Relaxed structures from a DFT study of gaseous TeBr2; name: tellurium dibromide

They can include metastable forms and fragments. An ion may have rearranged or come apart. Learned potentials proposed many of the starting structures.

The neutral form of TeBr2 (2 Br and 1 Te atoms, singlet), relaxed in ωB97X-D3(BJ):
3
pbc="F F F"
Te -0.444 0.601 -0.762
Br -1.14 0.181 1.555
Br 1.584 -0.783 -0.793

The cation of TeBr2 (2 Br and 1 Te atoms, charge +1, doublet), relaxed in ωB97X-D3(BJ):
3
pbc="F F F"
Te -0.418 0.574 -0.714
Br -1.124 0.199 1.528
Br 1.542 -0.773 -0.814

The anion of TeBr2 (2 Br and 1 Te atoms, charge -1, doublet), relaxed in ωB97X-D3(BJ):
3
pbc="F F F"
Te -0.169 0.18 0.001
Br 1.958 1.668 0.737
Br -1.788 -1.848 -0.737
